Relaxed crystal structures

K3Na2AuP2 (P63/mmc), relaxed in r2SCAN+rVV10:
{"group": "P6_3/mmc", "cell": {"a": 5.263, "c": 18.781}, "sites": [["K", "2c", "1/3", "2/3", 0.25], ["K", "4f", "1/3", "2/3", 0.0498], ["Na", "4e", 0, 0, 0.1445], ["Au", "2d", "1/3", "2/3", 0.75], ["P", "4f", "1/3", "2/3", 0.6236]]}

NaP (P212121), relaxed in r2SCAN+rVV10:
{"group": "P2_12_12_1", "cell": {"a": 5.562, "b": 5.964, "c": 9.998}, "sites": [["Na", "4a", 0.1141, 0.1124, 0.4192], ["Na", "4a", 0.1573, 0.3274, 0.7816], ["P", "4a", 0.1136, 0.5552, 0.5334], ["P", "4a", 0.1548, 0.1782, 0.1182]]}

KNa5P2 (Immm), relaxed in r2SCAN+rVV10:
{"group": "Immm", "cell": {"a": 4.812, "b": 8.722, "c": 10.897}, "sites": [["K", "2a", 0, 0, 0], ["Na", "2d", 0.5, 0, 0.5], ["Na", "8l", 0, 0.1762, 0.303], ["P", "4j", 0.5, 0, 0.2486]]}

NaP5 (Pnma), relaxed in r2SCAN+rVV10:
{"group": "Pnma", "cell": {"a": 10.963, "b": 6.516, "c": 6.928}, "sites": [["Na", "4c", 0.0746, 0.25, 0.0911], ["P", "4c", 0.1892, 0.25, 0.4764], ["P", "4c", 0.3133, 0.25, 0.9353], ["P", "4c", 0.3603, 0.25, 0.6308], ["P", "8d", 0.0825, 0.5119, 0.5944]]}

Na3P (P63/mmc), relaxed in r2SCAN+rVV10:
{"group": "P6_3/mmc", "cell": {"a": 4.898, "c": 8.728}, "sites": [["Na", "2b", 0, 0, 0.25], ["Na", "4f", "1/3", "2/3", 0.5808], ["P", "2c", "1/3", "2/3", 0.25]]}

K2P3 (Fmmm), relaxed in r2SCAN+rVV10:
{"group": "Fmmm", "cell": {"a": 8.542, "b": 9.245, "c": 14.113}, "sites": [["K", "8f", 0.25, 0.25, 0.25], ["K", "8h", 0, 0.2268, 0], ["P", "8i", 0, 0, 0.3464], ["P", "16n", 0.2178, 0, 0.4237]]}

K3P (P63/mmc), relaxed in r2SCAN+rVV10:
{"group": "P6_3/mmc", "cell": {"a": 5.631, "c": 9.95}, "sites": [["K", "2b", 0, 0, 0.25], ["K", "4f", "1/3", "2/3", 0.5814], ["P", "2c", "1/3", "2/3", 0.25]]}

K2P (R-3m), relaxed in r2SCAN+rVV10:
{"group": "R-3m", "cell": {"a": 5.465, "c": 21.085}, "sites": [["K", "6c", 0, 0, 0.1422], ["K", "6c", 0, 0, 0.298], ["P", "6c", 0, 0, 0.4452]]}

K5AuP2 (P63/mmc), relaxed in r2SCAN+rVV10:
{"group": "P6_3/mmc", "cell": {"a": 5.591, "c": 18.636}, "sites": [["K", "2c", "1/3", "2/3", 0.25], ["K", "4e", 0, 0, 0.1468], ["K", "4f", "1/3", "2/3", 0.0491], ["Au", "2d", "1/3", "2/3", 0.75], ["P", "4f", "1/3", "2/3", 0.6221]]}

KP (P212121), relaxed in r2SCAN+rVV10:
{"group": "P2_12_12_1", "cell": {"a": 5.995, "b": 6.457, "c": 11.215}, "sites": [["K", "4a", 0.0991, 0.1185, 0.4144], ["K", "4a", 0.1694, 0.342, 0.7785], ["P", "4a", 0.0934, 0.5794, 0.528], ["P", "4a", 0.1702, 0.1854, 0.1031]]}

K2AuP (Cmcm), relaxed in r2SCAN+rVV10:
{"group": "Cmcm", "cell": {"a": 9.672, "b": 7.405, "c": 6.062}, "sites": [["K", "8g", 0.1717, 0.354, 0.25], ["Au", "4a", 0, 0, 0], ["P", "4c", 0, 0.7478, 0.25]]}
